Relaxed structures: Ti2CAs

In Ti2CAs, every Ti atom was replaced by Sc, Zr or Hf. Each began in the structure of Ti2CAs, and the atoms and the lattice relaxed within its symmetry.

Ti2CAs (P63/mmc), relaxed in LDA (VASP):
{"group": "P6_3/mmc", "cell": {"a": 3.128, "c": 11.944}, "sites": [["As", "2c", "1/3", "2/3", 0.25], ["C", "2a", 0, 0, 0], ["Ti", "4f", "1/3", "2/3", 0.594]]}

Ti2CAs (P63/mmc), relaxed in BEEF-vdW (VASP):
{"group": "P6_3/mmc", "cell": {"a": 3.192, "c": 12.129}, "sites": [["As", "2c", "1/3", "2/3", 0.25], ["C", "2a", 0, 0, 0], ["Ti", "4f", "1/3", "2/3", 0.5936]]}

Ti2CAs (P63/mmc), relaxed in LAK (VASP):
{"group": "P6_3/mmc", "cell": {"a": 3.228, "c": 12.022}, "sites": [["As", "2c", "1/3", "2/3", 0.25], ["C", "2a", 0, 0, 0], ["Ti", "4f", "1/3", "2/3", 0.5953]]}

Ti2CAs (P63/mmc), relaxed in HISS (our DFT code):
{"group": "P6_3/mmc", "cell": {"a": 3.182, "c": 11.754}, "sites": [["As", "2c", "1/3", "2/3", 0.25], ["C", "2a", 0, 0, 0], ["Ti", "4f", "1/3", "2/3", 0.5959]]}

Ti2CAs (P63/mmc), relaxed in rev-vdW-DF2 (CP2K):
{"group": "P6_3/mmc", "cell": {"a": 3.181, "c": 12.107}, "sites": [["As", "2c", "1/3", "2/3", 0.25], ["C", "2a", 0, 0, 0], ["Ti", "4f", "1/3", "2/3", 0.5935]]}

Sc2CAs (P63/mmc), relaxed in PBEsol (our DFT code):
{"group": "P6_3/mmc", "cell": {"a": 3.334, "c": 13.141}, "sites": [["As", "2c", "1/3", "2/3", 0.25], ["C", "2a", 0, 0, 0], ["Sc", "4f", "1/3", "2/3", 0.5929]]}

Sc2CAs (P63/mmc), relaxed in LDA (VASP):
{"group": "P6_3/mmc", "cell": {"a": 3.308, "c": 13.042}, "sites": [["As", "2c", "1/3", "2/3", 0.25], ["C", "2a", 0, 0, 0], ["Sc", "4f", "1/3", "2/3", 0.5931]]}

Sc2CAs (P63/mmc), relaxed in BEEF-vdW (VASP):
{"group": "P6_3/mmc", "cell": {"a": 3.386, "c": 13.256}, "sites": [["As", "2c", "1/3", "2/3", 0.25], ["C", "2a", 0, 0, 0], ["Sc", "4f", "1/3", "2/3", 0.5927]]}

Sc2CAs (P63/mmc), relaxed in LAK (VASP):
{"group": "P6_3/mmc", "cell": {"a": 3.417, "c": 13.231}, "sites": [["As", "2c", "1/3", "2/3", 0.25], ["C", "2a", 0, 0, 0], ["Sc", "4f", "1/3", "2/3", 0.5933]]}

Sc2CAs (P63/mmc), relaxed in HSE06 (our DFT code):
{"group": "P6_3/mmc", "cell": {"a": 3.371, "c": 13.161}, "sites": [["As", "2c", "1/3", "2/3", 0.25], ["C", "2a", 0, 0, 0], ["Sc", "4f", "1/3", "2/3", 0.5928]]}

Sc2CAs (P63/mmc), relaxed in HISS (our DFT code):
{"group": "P6_3/mmc", "cell": {"a": 3.369, "c": 13.123}, "sites": [["As", "2c", "1/3", "2/3", 0.25], ["C", "2a", 0, 0, 0], ["Sc", "4f", "1/3", "2/3", 0.5926]]}

Sc2CAs (P63/mmc), relaxed in rev-vdW-DF2 (CP2K):
{"group": "P6_3/mmc", "cell": {"a": 3.366, "c": 13.202}, "sites": [["As", "2c", "1/3", "2/3", 0.25], ["C", "2a", 0, 0, 0], ["Sc", "4f", "1/3", "2/3", 0.5927]]}

Zr2CAs (P63/mmc), relaxed in PBEsol (our DFT code):
{"group": "P6_3/mmc", "cell": {"a": 3.425, "c": 12.597}, "sites": [["As", "2c", "1/3", "2/3", 0.25], ["C", "2a", 0, 0, 0], ["Zr", "4f", "1/3", "2/3", 0.5992]]}

Zr2CAs (P63/mmc), relaxed in LDA (VASP):
{"group": "P6_3/mmc", "cell": {"a": 3.408, "c": 12.542}, "sites": [["As", "2c", "1/3", "2/3", 0.25], ["C", "2a", 0, 0, 0], ["Zr", "4f", "1/3", "2/3", 0.5992]]}

Zr2CAs (P63/mmc), relaxed in BEEF-vdW (VASP):
{"group": "P6_3/mmc", "cell": {"a": 3.476, "c": 12.667}, "sites": [["As", "2c", "1/3", "2/3", 0.25], ["C", "2a", 0, 0, 0], ["Zr", "4f", "1/3", "2/3", 0.5993]]}

Zr2CAs (P63/mmc), relaxed in LAK (VASP):
{"group": "P6_3/mmc", "cell": {"a": 3.524, "c": 12.598}, "sites": [["As", "2c", "1/3", "2/3", 0.25], ["C", "2a", 0, 0, 0], ["Zr", "4f", "1/3", "2/3", 0.6006]]}

Zr2CAs (P63/mmc), relaxed in HSE06 (our DFT code):
{"group": "P6_3/mmc", "cell": {"a": 3.469, "c": 12.483}, "sites": [["As", "2c", "1/3", "2/3", 0.25], ["C", "2a", 0, 0, 0], ["Zr", "4f", "1/3", "2/3", 0.6006]]}

Zr2CAs (P63/mmc), relaxed in HISS (our DFT code):
{"group": "P6_3/mmc", "cell": {"a": 3.472, "c": 12.417}, "sites": [["As", "2c", "1/3", "2/3", 0.25], ["C", "2a", 0, 0, 0], ["Zr", "4f", "1/3", "2/3", 0.601]]}

Zr2CAs (P63/mmc), relaxed in rev-vdW-DF2 (CP2K):
{"group": "P6_3/mmc", "cell": {"a": 3.455, "c": 12.666}, "sites": [["As", "2c", "1/3", "2/3", 0.25], ["C", "2a", 0, 0, 0], ["Zr", "4f", "1/3", "2/3", 0.5988]]}

Hf2CAs (P63/mmc), relaxed in LDA (VASP):
{"group": "P6_3/mmc", "cell": {"a": 3.363, "c": 12.368}, "sites": [["As", "2c", "1/3", "2/3", 0.25], ["C", "2a", 0, 0, 0], ["Hf", "4f", "1/3", "2/3", 0.5983]]}

Hf2CAs (P63/mmc), relaxed in BEEF-vdW (VASP):
{"group": "P6_3/mmc", "cell": {"a": 3.439, "c": 12.463}, "sites": [["As", "2c", "1/3", "2/3", 0.25], ["C", "2a", 0, 0, 0], ["Hf", "4f", "1/3", "2/3", 0.5989]]}

Hf2CAs (P63/mmc), relaxed in LAK (VASP):
{"group": "P6_3/mmc", "cell": {"a": 3.472, "c": 12.356}, "sites": [["As", "2c", "1/3", "2/3", 0.25], ["C", "2a", 0, 0, 0], ["Hf", "4f", "1/3", "2/3", 0.6001]]}

Hf2CAs (P63/mmc), relaxed in rev-vdW-DF2 (CP2K):
{"group": "P6_3/mmc", "cell": {"a": 3.419, "c": 12.397}, "sites": [["As", "2c", "1/3", "2/3", 0.25], ["C", "2a", 0, 0, 0], ["Hf", "4f", "1/3", "2/3", 0.5987]]}

Zr2CAs (P63/mmc), held on the lattice of Ti2CAs, relaxed in r2SCAN (our DFT code):
{"group": "P6_3/mmc", "cell": {"a": 3.202, "c": 11.941}, "sites": [["As", "2c", "1/3", "2/3", 0.25], ["C", "2a", 0, 0, 0], ["Zr", "4f", "1/3", "2/3", 0.6013]]}

Zr2CAs (P63/mmc), held on the lattice of Ti2CAs, relaxed in PBEsol (our DFT code):
{"group": "P6_3/mmc", "cell": {"a": 3.149, "c": 12.019}, "sites": [["As", "2c", "1/3", "2/3", 0.25], ["C", "2a", 0, 0, 0], ["Zr", "4f", "1/3", "2/3", 0.6003]]}

Zr2CAs (P63/mmc), held on the lattice of Ti2CAs, relaxed in LDA (VASP):
{"group": "P6_3/mmc", "cell": {"a": 3.128, "c": 11.944}, "sites": [["As", "2c", "1/3", "2/3", 0.25], ["C", "2a", 0, 0, 0], ["Zr", "4f", "1/3", "2/3", 0.6004]]}

Zr2CAs (P63/mmc), held on the lattice of Ti2CAs, relaxed in BEEF-vdW (VASP):
{"group": "P6_3/mmc", "cell": {"a": 3.192, "c": 12.129}, "sites": [["As", "2c", "1/3", "2/3", 0.25], ["C", "2a", 0, 0, 0], ["Zr", "4f", "1/3", "2/3", 0.6001]]}

Zr2CAs (P63/mmc), held on the lattice of Ti2CAs, relaxed in LAK (VASP):
{"group": "P6_3/mmc", "cell": {"a": 3.227, "c": 12.022}, "sites": [["As", "2c", "1/3", "2/3", 0.25], ["C", "2a", 0, 0, 0], ["Zr", "4f", "1/3", "2/3", 0.6011]]}

Zr2CAs (P63/mmc), held on the lattice of Ti2CAs, relaxed in HSE06 (our DFT code):
{"group": "P6_3/mmc", "cell": {"a": 3.178, "c": 11.897}, "sites": [["As", "2c", "1/3", "2/3", 0.25], ["C", "2a", 0, 0, 0], ["Zr", "4f", "1/3", "2/3", 0.6009]]}

Zr2CAs (P63/mmc), held on the lattice of Ti2CAs, relaxed in HISS (our DFT code):
{"group": "P6_3/mmc", "cell": {"a": 3.182, "c": 11.753}, "sites": [["As", "2c", "1/3", "2/3", 0.25], ["C", "2a", 0, 0, 0], ["Zr", "4f", "1/3", "2/3", 0.6016]]}

Zr2CAs (P63/mmc), held on the lattice of Ti2CAs, relaxed in rev-vdW-DF2 (CP2K):
{"group": "P6_3/mmc", "cell": {"a": 3.18, "c": 12.108}, "sites": [["As", "2c", "1/3", "2/3", 0.25], ["C", "2a", 0, 0, 0], ["Zr", "4f", "1/3", "2/3", 0.6]]}
